Relaxed structures: C2/m CuAl(10-1) on P63/mmc Ti2AlN(0001)

2 cells of CuAl(10-1) on 10 of Ti2AlN(0001), with [010] along [5-4-10]; the film is strained by +1.3% and −4.9% in the plane and +1.8% along its normal. The learned potential PET-MAD placed the film on the substrate, for up to three pairs of terminations. DFT then relaxed up to 6 Å on each side of the interface, with the rest of the substrate held and the rest of the film rigid, and the same atoms of each slab alone.

The interface (60 Al, 40 Cu, 20 N and 40 Ti atoms), relaxed in r2SCAN+rVV10:
160
Lattice="-1.4876 7.7296 0 -8.9254 -5.1531 0 0 0 40.32" pbc="T T F"
Al -8.924 -3.438 7.259
Al -7.437 -0.862 7.259
Al -4.462 -0.862 7.259
Al -8.924 1.715 7.259
Al -5.949 1.715 7.259
Al -2.974 1.715 7.259
Al -7.437 4.291 7.259
Al -4.462 4.291 7.259
Al -1.486 4.291 7.259
Al -2.974 6.868 7.259
Ti -7.438 -4.295 9.487
Ti -8.926 -1.719 9.487
Ti -5.95 -1.719 9.487
Ti -2.975 -1.719 9.487
Ti -7.438 0.858 9.487
Ti -4.463 0.858 9.487
Ti -1.488 0.858 9.487
Ti -5.95 3.434 9.487
Ti -2.975 3.434 9.487
Ti -1.488 6.011 9.487
N -7.439 -2.576 10.658
N -4.464 -2.576 10.658
N -8.927 0.001 10.658
N -5.951 0.001 10.658
N -2.976 0.001 10.658
N -0.001 0.001 10.658
N -7.439 2.577 10.658
N -4.464 2.577 10.658
N -1.489 2.577 10.658
N -2.976 5.154 10.658
Ti -8.926 -3.435 11.82
Ti -5.951 -3.435 11.82
Ti -7.439 -0.859 11.82
Ti -4.464 -0.859 11.82
Ti -1.488 -0.859 11.82
Ti -8.926 1.718 11.82
Ti -5.951 1.718 11.82
Ti -2.976 1.718 11.82
Ti -4.464 4.294 11.82
Ti -1.488 4.294 11.82
Al -7.438 -4.294 14.026
Al -8.925 -1.718 14.026
Al -5.95 -1.718 14.026
Al -2.975 -1.718 14.026
Al -7.438 0.859 14.026
Al -4.463 0.859 14.026
Al -1.488 0.859 14.026
Al -5.95 3.435 14.026
Al -2.975 3.435 14.026
Al -1.488 6.012 14.026
Ti -1.501 -0.851 16.237
Ti -5.962 1.706 16.243
Ti -2.978 1.712 16.209
Ti -4.475 4.313 16.242
Ti -1.46 4.293 16.231
Ti -8.892 -3.411 16.281
Ti -5.965 -3.42 16.288
Ti -7.429 -0.872 16.295
Ti -4.461 -0.863 16.291
Ti -8.918 1.735 16.263
N -8.894 0.003 17.424
N -5.944 -0.008 17.448
N -3 -0.007 17.421
N -0.012 0.024 17.393
N -7.463 2.599 17.403
N -4.485 2.576 17.354
N -1.452 2.605 17.394
N -2.979 5.15 17.376
N -7.437 -2.574 17.514
N -5.942 5.153 17.461
Ti -2.98 3.397 18.439
Ti -1.545 0.897 18.488
Ti -5.962 3.423 18.534
Ti -1.492 6.01 18.466
Ti -5.935 -1.739 18.631
Ti -7.419 0.909 18.583
Ti -4.482 0.912 18.591
Ti -7.502 -4.32 18.697
Ti -8.898 -1.661 18.717
Ti -4.429 5.963 18.674
Cu -4.031 -0.454 20.601
Al -0.994 -0.46 20.561
Cu -4.467 3.621 20.58
Al -1.929 4.346 20.578
Cu -8.956 0.987 20.693
Al -6.746 -0.481 20.842
Al -7.311 2.896 20.838
Al -2.985 1.708 20.908
Cu -0.636 1.981 20.904
Cu -4.91 -2.587 21.195
Cu -7.286 -2.785 21.278
Cu -5.444 1.474 21.318
Al -4.139 5.656 21.817
Al -8.911 -1.042 22.38
Al -9.536 2.871 22.419
Cu -1.781 5.891 22.393
Cu -2.812 3.673 22.744
Cu -1.837 0.109 22.766
Al -5.276 3.436 22.936
Al -4.395 -0.204 22.968
Al -5.945 -2.6 23.529
Al -6.679 1.229 23.556
Cu -8.572 -2.966 23.84
Cu -9.062 0.939 24.04
Al -2.213 1.89 24.302
Al -2.995 5.727 24.436
Al -7.775 -0.92 24.945
Cu -0.482 0.11 24.928
Cu -1.242 3.995 24.868
Al -8.545 3.048 24.992
Cu -5.456 -0.593 25.09
Cu -2.998 -0.212 25.07
Cu -6.221 3.295 25.146
Cu -3.757 3.606 25.079
Al -4.554 1.528 25.885
Al -5.298 5.392 25.885
Cu -6.396 -2.668 26.167
Cu -7.14 1.197 26.167
Al -8.944 -3.014 26.392
Al -9.688 0.851 26.392
Al -1.526 -0.045 27.15
Al -2.27 3.82 27.15
Cu -4.078 -0.389 27.372
Cu -4.821 3.476 27.372
Al -6.668 -0.719 27.655
Al -7.412 3.146 27.655
Cu -4.986 -2.479 28.348
Cu -5.73 1.386 28.348
Cu -7.477 -2.824 28.458
Cu -8.221 1.041 28.458
Al -3.385 1.685 28.528
Al -4.129 5.55 28.528
Cu -1.04 1.991 28.586
Cu -1.784 5.856 28.586
Al -9 -1.056 29.322
Al -9.744 2.809 29.322
Cu -1.924 -0.104 29.61
Cu -2.668 3.76 29.61
Al -4.546 -0.448 29.822
Al -5.29 3.417 29.822
Al -6.067 -2.695 30.547
Al -6.811 1.17 30.547
Cu -8.554 -2.985 30.761
Cu -9.298 0.88 30.761
Al -2.188 1.832 31.186
Al -2.931 5.697 31.186
Cu -3.07 -0.273 31.853
Cu -0.572 0.065 31.882
Cu -3.814 3.592 31.853
Cu -1.315 3.929 31.882
Cu -5.537 -0.622 32.024
Cu -6.281 3.243 32.024
Al -7.899 -0.934 32.123
Al -8.643 2.931 32.123
Al -4.66 1.494 32.539
Al -5.404 5.359 32.539
Cu -6.444 -2.7 32.994
Cu -7.188 1.165 32.994
Al -9.001 -3.075 33.21
Al -9.744 0.79 33.21

The strained slab of C2/m CuAl(10-1) alone (40 Al and 40 Cu atoms), relaxed in r2SCAN+rVV10:
80
Lattice="-1.4876 7.7296 0 -8.9254 -5.1531 0 0 0 25.92" pbc="T T F"
Al -1.48 0.039 6.448
Al -2.224 3.904 6.448
Cu -4.038 -0.34 6.702
Cu -4.781 3.525 6.702
Al -6.542 -0.665 7.147
Al -7.286 3.2 7.147
Al -3.307 1.76 7.538
Al -4.05 5.624 7.539
Cu -4.93 -2.413 7.683
Cu -5.673 1.451 7.683
Cu -0.978 2.044 7.836
Cu -1.721 5.909 7.834
Cu -7.392 -2.768 7.85
Cu -8.135 1.097 7.851
Al -9.032 -1.008 8.5
Al -9.776 2.856 8.5
Cu -1.916 -0.062 8.943
Cu -2.659 3.803 8.943
Al -4.407 -0.343 9.159
Al -5.151 3.522 9.159
Al -5.912 -2.592 9.891
Al -6.656 1.273 9.891
Cu -8.56 -2.94 10.096
Cu -9.305 0.925 10.095
Al -2.217 1.877 10.361
Al -2.961 5.742 10.361
Al -7.827 -0.863 11.148
Cu -0.516 0.112 11.136
Al -8.57 3.002 11.148
Cu -1.26 3.977 11.136
Cu -2.993 -0.217 11.264
Cu -3.736 3.647 11.264
Cu -5.48 -0.561 11.359
Cu -6.224 3.303 11.359
Al -4.563 1.541 12.076
Al -5.307 5.405 12.076
Cu -6.405 -2.655 12.359
Cu -7.149 1.21 12.359
Al -8.954 -3.001 12.583
Al -9.697 0.864 12.583
Al -1.535 -0.032 13.341
Al -2.279 3.833 13.341
Cu -4.087 -0.376 13.563
Cu -4.83 3.489 13.563
Al -6.678 -0.706 13.847
Al -7.421 3.159 13.847
Cu -4.995 -2.466 14.54
Cu -5.739 1.399 14.54
Cu -7.487 -2.811 14.649
Cu -8.23 1.054 14.649
Al -3.394 1.698 14.72
Al -4.138 5.563 14.72
Cu -1.049 2.004 14.777
Cu -1.793 5.869 14.777
Al -9.009 -1.043 15.513
Al -9.753 2.822 15.513
Cu -1.933 -0.091 15.802
Cu -2.677 3.774 15.802
Al -4.555 -0.435 16.014
Al -5.299 3.43 16.014
Al -6.076 -2.681 16.738
Al -6.82 1.183 16.738
Cu -8.563 -2.972 16.952
Cu -9.307 0.893 16.952
Al -2.197 1.846 17.378
Al -2.94 5.71 17.378
Cu -3.079 -0.26 18.044
Cu -3.823 3.605 18.044
Cu -0.581 0.078 18.073
Cu -1.324 3.943 18.073
Cu -5.546 -0.609 18.215
Cu -6.29 3.256 18.215
Al -7.908 -0.92 18.315
Al -8.652 2.944 18.315
Al -4.669 1.508 18.731
Al -5.413 5.372 18.731
Cu -6.453 -2.687 19.186
Cu -7.197 1.178 19.186
Al -9.01 -3.062 19.401
Al -9.753 0.803 19.401

The interface (60 Al, 40 Cu, 20 N and 40 Ti atoms), relaxed in r2SCAN+rVV10:
160
Lattice="-1.4876 7.7296 0 -8.9254 -5.1531 0 0 0 40.32" pbc="T T F"
Al -8.924 -3.438 7.273
Al -7.437 -0.862 7.273
Al -4.462 -0.862 7.273
Al -8.924 1.715 7.273
Al -5.949 1.715 7.273
Al -2.974 1.715 7.273
Al -7.437 4.291 7.273
Al -4.462 4.291 7.273
Al -1.486 4.291 7.273
Al -2.974 6.868 7.273
Ti -7.438 -4.295 9.501
Ti -8.926 -1.719 9.501
Ti -5.95 -1.719 9.501
Ti -2.975 -1.719 9.501
Ti -7.438 0.858 9.501
Ti -4.463 0.858 9.501
Ti -1.488 0.858 9.501
Ti -5.95 3.434 9.501
Ti -2.975 3.434 9.501
Ti -1.488 6.011 9.501
N -7.439 -2.576 10.672
N -4.464 -2.576 10.672
N -8.927 0.001 10.672
N -5.951 0.001 10.672
N -2.976 0.001 10.672
N -0.001 0.001 10.672
N -7.439 2.577 10.672
N -4.464 2.577 10.672
N -1.489 2.577 10.672
N -2.976 5.154 10.672
Ti -8.926 -3.435 11.834
Ti -5.951 -3.435 11.834
Ti -7.439 -0.859 11.834
Ti -4.464 -0.859 11.834
Ti -1.488 -0.859 11.834
Ti -8.926 1.718 11.834
Ti -5.951 1.718 11.834
Ti -2.976 1.718 11.834
Ti -4.464 4.294 11.834
Ti -1.488 4.294 11.834
Al -7.438 -4.294 14.04
Al -8.925 -1.718 14.04
Al -5.95 -1.718 14.04
Al -2.975 -1.718 14.04
Al -7.438 0.859 14.04
Al -4.463 0.859 14.04
Al -1.488 0.859 14.04
Al -5.95 3.435 14.04
Al -2.975 3.435 14.04
Al -1.488 6.012 14.04
Ti -5.992 -3.432 16.247
Ti -4.467 -0.849 16.228
Ti -5.961 1.713 16.212
Ti -4.435 4.302 16.215
Ti -7.462 -0.873 16.3
Ti -1.457 -0.841 16.303
Ti -8.951 1.709 16.322
Ti -2.929 1.731 16.263
Ti -1.451 4.291 16.311
Ti -8.93 -3.448 16.36
N -4.487 -2.587 17.35
N -4.418 2.616 17.345
N -5.956 -0.013 17.387
N -2.987 0.017 17.395
N -7.473 2.581 17.379
N -2.956 5.16 17.423
N -7.463 -2.591 17.502
N -8.905 0.004 17.519
N -1.45 2.56 17.514
N -0.021 -0.011 17.557
Ti -5.955 3.425 18.423
Ti -3.034 -1.746 18.452
Ti -4.505 0.937 18.473
Ti -5.94 -1.764 18.563
Ti -7.379 0.902 18.577
Ti -2.918 3.471 18.593
Ti -1.583 0.808 18.737
Ti -8.936 3.418 18.695
Ti -1.492 5.989 18.684
Ti -8.889 -1.697 18.752
Cu -3.895 -0.276 20.406
Cu -4.62 3.758 20.419
Al -6.495 -0.479 20.76
Al -7.214 3.373 20.758
Al -3.155 1.891 20.857
Cu -0.827 2.167 20.934
Al -3.726 5.847 20.89
Cu -7.363 -2.622 21.02
Cu -8.237 1.244 20.985
Cu -5.609 1.635 20.977
Cu -4.763 -2.278 21.136
Cu -1.568 6.039 21.432
Al -8.235 -4.686 21.889
Al -8.979 -0.906 21.934
Cu -2.632 3.931 22.149
Cu -1.824 0.156 22.195
Al -4.326 -0.116 22.684
Al -5.104 3.69 22.693
Al -5.91 -2.424 23.242
Al -6.659 1.443 23.206
Cu -8.474 -2.782 23.444
Cu -9.151 1.108 23.5
Al -2.142 2.056 23.671
Al -2.879 5.909 23.687
Cu -0.448 0.283 24.482
Cu -1.203 4.147 24.457
Al -7.767 -0.708 24.555
Cu -2.884 -0.034 24.647
Al -8.511 3.182 24.572
Cu -3.642 3.824 24.656
Cu -5.427 -0.398 24.764
Cu -6.176 3.465 24.797
Al -3.724 -2.144 25.4
Al -4.481 1.715 25.407
Cu -6.333 -2.493 25.735
Cu -7.077 1.371 25.735
Al -8.881 -2.84 25.959
Al -9.625 1.025 25.959
Al -1.462 0.129 26.717
Al -2.206 3.994 26.717
Cu -4.014 -0.214 26.939
Cu -4.758 3.651 26.939
Al -6.605 -0.544 27.223
Al -7.349 3.321 27.223
Cu -4.913 -2.308 27.987
Cu -5.657 1.557 27.987
Al -3.32 1.86 28.041
Al -4.063 5.725 28.041
Cu -7.405 -2.651 28.064
Cu -8.149 1.213 28.064
Cu -0.959 2.169 28.163
Cu -1.703 6.033 28.163
Al -8.931 -0.886 28.952
Al -9.675 2.979 28.952
Cu -1.873 0.069 29.137
Cu -2.617 3.934 29.137
Al -4.408 -0.258 29.453
Al -5.152 3.607 29.453
Al -5.96 -2.503 30.168
Al -6.704 1.361 30.168
Cu -8.502 -2.824 30.421
Cu -9.246 1.041 30.421
Al -2.153 2.012 30.546
Al -2.897 5.877 30.546
Cu -0.538 0.232 31.534
Cu -1.282 4.097 31.534
Cu -5.455 -0.414 31.6
Cu -2.965 -0.042 31.612
Cu -6.199 3.45 31.6
Cu -3.708 3.823 31.612
Al -7.817 -0.757 31.694
Al -8.561 3.108 31.694
Al -3.923 -2.167 32.411
Al -4.667 1.697 32.411
Cu -6.356 -2.512 32.621
Cu -7.1 1.353 32.621
Al -8.725 -2.908 32.985
Al -9.469 0.957 32.985
Al -2.291 2.16 33.168
Al -3.035 6.025 33.168

The strained slab of C2/m CuAl(10-1) alone (40 Al and 40 Cu atoms), relaxed in r2SCAN+rVV10:
80
Lattice="-1.4876 7.7296 0 -8.9254 -5.1531 0 0 0 26.88" pbc="T T F"
Cu -4.06 -0.157 6.959
Cu -4.807 3.707 6.956
Al -6.521 -0.516 7.331
Al -7.266 3.349 7.331
Al -3.244 1.95 7.682
Al -3.986 5.812 7.681
Cu -4.882 -2.259 7.817
Cu -5.626 1.605 7.817
Cu -7.332 -2.619 8.029
Cu -8.076 1.246 8.028
Cu -0.903 2.179 8.209
Cu -1.647 6.042 8.209
Al -8.194 -4.724 8.726
Al -8.936 -0.859 8.727
Cu -1.87 0.086 8.877
Cu -2.612 3.951 8.882
Al -4.335 -0.193 9.333
Al -5.078 3.672 9.332
Al -5.837 -2.44 10.044
Al -6.581 1.424 10.044
Cu -8.422 -2.778 10.301
Cu -9.167 1.087 10.301
Al -2.171 2.028 10.438
Al -2.916 5.894 10.437
Cu -0.454 0.265 11.228
Cu -1.198 4.13 11.227
Al -7.74 -0.704 11.332
Al -8.483 3.16 11.332
Cu -2.899 -0.056 11.384
Cu -3.643 3.808 11.383
Cu -5.394 -0.407 11.521
Cu -6.138 3.458 11.521
Al -4.462 1.705 12.174
Al -5.206 5.57 12.174
Cu -6.328 -2.505 12.502
Cu -7.072 1.36 12.502
Al -8.876 -2.851 12.726
Al -9.62 1.014 12.726
Al -1.457 0.118 13.484
Al -2.201 3.983 13.484
Cu -4.009 -0.225 13.706
Cu -4.753 3.639 13.706
Al -6.6 -0.555 13.99
Al -7.344 3.309 13.99
Cu -7.401 -2.663 14.831
Cu -4.908 -2.319 14.754
Cu -8.144 1.202 14.831
Cu -5.652 1.546 14.754
Al -3.315 1.849 14.807
Al -4.058 5.714 14.807
Cu -0.954 2.157 14.93
Cu -1.698 6.022 14.93
Al -8.926 -0.897 15.719
Al -9.67 2.968 15.719
Cu -1.868 0.058 15.903
Cu -2.612 3.923 15.903
Al -4.403 -0.269 16.219
Al -5.147 3.595 16.219
Al -5.955 -2.514 16.935
Al -6.699 1.35 16.935
Cu -8.497 -2.835 17.187
Cu -9.241 1.03 17.187
Al -2.148 2.001 17.313
Al -2.892 5.866 17.313
Cu -0.533 0.221 18.301
Cu -1.277 4.086 18.301
Cu -5.45 -0.425 18.366
Cu -2.96 -0.053 18.379
Cu -6.194 3.439 18.366
Cu -3.703 3.812 18.379
Al -7.812 -0.768 18.461
Al -8.556 3.097 18.461
Al -3.918 -2.178 19.177
Al -4.662 1.686 19.177
Cu -6.351 -2.523 19.387
Cu -7.095 1.342 19.387
Al -8.72 -2.919 19.752
Al -9.464 0.946 19.752
Al -2.286 2.149 19.935
Al -3.03 6.014 19.935

The interface (60 Al, 40 Cu, 20 N and 40 Ti atoms), relaxed in r2SCAN+rVV10:
160
Lattice="-1.4876 7.7296 0 -8.9254 -5.1531 0 0 0 40.32" pbc="T T F"
Al -8.924 -3.438 7.121
Al -7.437 -0.862 7.121
Al -4.462 -0.862 7.121
Al -8.924 1.715 7.121
Al -5.949 1.715 7.121
Al -2.974 1.715 7.121
Al -7.437 4.291 7.121
Al -4.462 4.291 7.121
Al -1.486 4.291 7.121
Al -2.974 6.868 7.121
Ti -7.438 -4.295 9.348
Ti -8.926 -1.719 9.348
Ti -5.95 -1.719 9.348
Ti -2.975 -1.719 9.348
Ti -7.438 0.858 9.348
Ti -4.463 0.858 9.348
Ti -1.488 0.858 9.348
Ti -5.95 3.434 9.348
Ti -2.975 3.434 9.348
Ti -1.488 6.011 9.348
N -7.439 -2.576 10.52
N -4.464 -2.576 10.52
N -8.927 0.001 10.52
N -5.951 0.001 10.52
N -2.976 0.001 10.52
N -0.001 0.001 10.52
N -7.439 2.577 10.52
N -4.464 2.577 10.52
N -1.489 2.577 10.52
N -2.976 5.154 10.52
Ti -8.926 -3.435 11.681
Ti -5.951 -3.435 11.681
Ti -7.439 -0.859 11.681
Ti -4.464 -0.859 11.681
Ti -1.488 -0.859 11.681
Ti -8.926 1.718 11.681
Ti -5.951 1.718 11.681
Ti -2.976 1.718 11.681
Ti -4.464 4.294 11.681
Ti -1.488 4.294 11.681
Al -7.438 -4.294 13.887
Al -8.925 -1.718 13.887
Al -5.95 -1.718 13.887
Al -2.975 -1.718 13.887
Al -7.438 0.859 13.887
Al -4.463 0.859 13.887
Al -1.488 0.859 13.887
Al -5.95 3.435 13.887
Al -2.975 3.435 13.887
Al -1.488 6.012 13.887
Ti -8.936 -3.462 16.131
Ti -5.966 -3.415 16.103
Ti -7.446 -0.852 16.104
Ti -4.452 -0.849 16.128
Ti -8.959 1.727 16.132
Ti -5.952 1.717 16.09
Ti -2.968 1.69 16.133
Ti -4.449 4.299 16.105
Ti -1.499 4.291 16.133
Ti -2.96 6.867 16.164
N -5.953 0.017 17.23
N -4.458 2.547 17.226
N -7.438 -2.559 17.26
N -4.455 -2.557 17.27
N -8.958 -0.003 17.305
N -2.958 -0.01 17.333
N -7.472 2.612 17.253
N -1.506 2.556 17.279
N -2.956 5.117 17.313
N -1.501 7.719 17.361
Ti -7.487 0.905 18.344
Ti -5.951 3.427 18.315
Ti -8.943 -1.738 18.363
Ti -4.413 5.979 18.43
Ti -7.448 -4.245 18.488
Ti -5.957 -1.665 18.451
Ti -4.476 0.845 18.509
Ti -1.491 0.867 18.533
Ti -3.024 3.36 18.459
Ti -1.513 5.979 18.562
Al -7.148 4.272 20.437
Al -6.275 0.235 20.462
Cu -1.409 3.18 20.506
Al -4.939 2.662 20.628
Al -4.042 -1.155 20.693
Cu -2.755 6.987 20.681
Al -8.843 1.956 20.808
Al -7.898 -1.847 20.884
Al -3.35 4.724 21.004
Al -2.724 1.225 21.114
Cu -0.275 1.271 21.643
Cu -1.067 5.193 21.795
Cu -7.621 0.262 22.322
Cu -4.841 0.712 22.284
Cu -5.598 4.547 22.281
Cu -6.896 -3.746 22.355
Al -5.91 -1.477 22.783
Al -6.621 2.394 22.862
Cu -3.222 -1.011 23.021
Cu -3.961 2.862 22.99
Al -1.524 3.098 23.125
Al -2.262 6.933 23.167
Al -8.454 -3.692 24.124
Al -9.152 0.163 24.128
Cu -6.37 0.481 24.386
Cu -7.125 4.367 24.368
Al -3.768 0.885 24.549
Al -4.508 4.73 24.549
Cu -4.737 -1.249 25.323
Cu -5.485 2.625 25.335
Al -7.134 -1.587 25.358
Cu -2.26 -0.899 25.376
Al -7.883 2.294 25.353
Cu -3.001 2.97 25.386
Cu -9.491 -1.87 25.477
Cu -10.236 1.994 25.491
Al -1.46 1.185 26.276
Al -2.204 5.049 26.276
Cu -7.8 -3.638 26.558
Cu -8.543 0.227 26.558
Al -5.995 0.573 26.783
Al -6.739 4.438 26.783
Al -3.745 -1.107 27.541
Al -4.489 2.757 27.541
Cu -1.937 3.101 27.763
Cu -2.68 6.966 27.763
Al -8.271 -1.722 28.046
Al -9.015 2.143 28.046
Cu -0.282 1.327 28.72
Cu -1.026 5.191 28.72
Cu -6.707 -3.482 28.859
Cu -7.451 0.382 28.859
Al -2.63 1.033 28.904
Al -3.374 4.898 28.904
Cu -4.994 0.712 29.016
Cu -5.738 4.577 29.016
Al -5.979 -1.395 29.795
Al -6.723 2.47 29.795
Cu -3.304 -1.042 29.927
Cu -4.048 2.823 29.927
Al -1.451 3.168 30.205
Al -2.195 7.033 30.205
Al -8.121 -3.585 30.908
Al -8.865 0.28 30.908
Cu -6.425 0.529 31.349
Cu -7.169 4.394 31.349
Al -3.849 0.878 31.522
Al -4.593 4.743 31.522
Cu -4.717 -1.232 32.016
Cu -5.461 2.632 32.016
Cu -2.233 -0.876 32.19
Cu -2.977 2.989 32.19
Cu -9.417 -1.803 32.407
Cu -10.161 2.062 32.407
Al -7.013 -1.467 32.613
Al -7.757 2.398 32.613
Al -1.408 1.227 32.85
Al -2.151 5.092 32.85
Cu -7.877 -3.577 33.323
Cu -8.621 0.288 33.323

The strained slab of C2/m CuAl(10-1) alone (40 Al and 40 Cu atoms), relaxed in r2SCAN+rVV10:
80
Lattice="-1.4876 7.7296 0 -8.9254 -5.1531 0 0 0 26.88" pbc="T T F"
Al -6.971 3.482 6.772
Al -6.116 -1.398 7.045
Al -3.59 -1.208 7.223
Al -4.538 2.671 7.292
Cu -2.048 3.07 7.581
Cu -2.666 6.929 7.567
Al -8.542 -1.76 7.756
Al -9.092 2.133 7.799
Al -2.709 0.96 8.458
Al -3.441 4.83 8.488
Cu -7.526 0.264 8.646
Cu -0.362 1.288 8.613
Cu -1.082 5.182 8.584
Cu -6.84 -3.452 8.735
Cu -5.065 0.583 8.663
Cu -5.821 4.591 8.802
Al -6.696 2.413 9.42
Al -5.952 -1.418 9.697
Cu -3.356 -1.087 9.82
Cu -4.148 2.753 9.815
Al -1.617 3.07 10.029
Al -2.325 6.933 10.033
Al -8.277 -3.686 10.784
Al -8.985 0.145 10.752
Cu -6.42 0.535 11.02
Cu -7.149 4.327 11.05
Al -3.812 0.83 11.264
Al -4.559 4.701 11.273
Al -7.14 -1.563 12.133
Cu -4.766 -1.262 12.064
Al -7.884 2.281 12.083
Cu -5.51 2.599 12.058
Cu -9.495 -1.872 12.236
Cu -2.287 -0.935 12.162
Cu -10.228 1.988 12.24
Cu -3.041 2.93 12.152
Al -1.477 1.174 12.986
Al -2.221 5.039 12.986
Cu -7.816 -3.648 13.268
Cu -8.56 0.216 13.268
Al -6.012 0.563 13.493
Al -6.756 4.428 13.493
Al -3.762 -1.118 14.251
Al -4.505 2.747 14.251
Cu -1.954 3.091 14.473
Cu -2.697 6.955 14.473
Al -8.288 -1.733 14.756
Al -9.032 2.132 14.756
Cu -0.299 1.316 15.43
Cu -1.043 5.181 15.43
Cu -6.724 -3.493 15.569
Cu -7.468 0.372 15.569
Al -2.647 1.023 15.614
Al -3.391 4.888 15.614
Cu -5.011 0.702 15.726
Cu -5.755 4.567 15.726
Al -5.996 -1.405 16.505
Al -6.74 2.46 16.505
Cu -3.321 -1.052 16.637
Cu -4.065 2.813 16.637
Al -1.468 3.158 16.915
Al -2.212 7.023 16.915
Al -8.138 -3.595 17.618
Al -8.882 0.269 17.618
Cu -6.442 0.519 18.059
Cu -7.186 4.384 18.059
Al -3.866 0.868 18.232
Al -4.61 4.733 18.232
Cu -4.734 -1.243 18.726
Cu -5.478 2.622 18.726
Cu -2.25 -0.886 18.9
Cu -2.994 2.978 18.9
Cu -9.434 -1.813 19.117
Cu -10.178 2.052 19.117
Al -7.03 -1.477 19.323
Al -7.774 2.387 19.323
Al -1.425 1.217 19.56
Al -2.168 5.082 19.56
Cu -7.894 -3.588 20.033
Cu -8.637 0.277 20.033
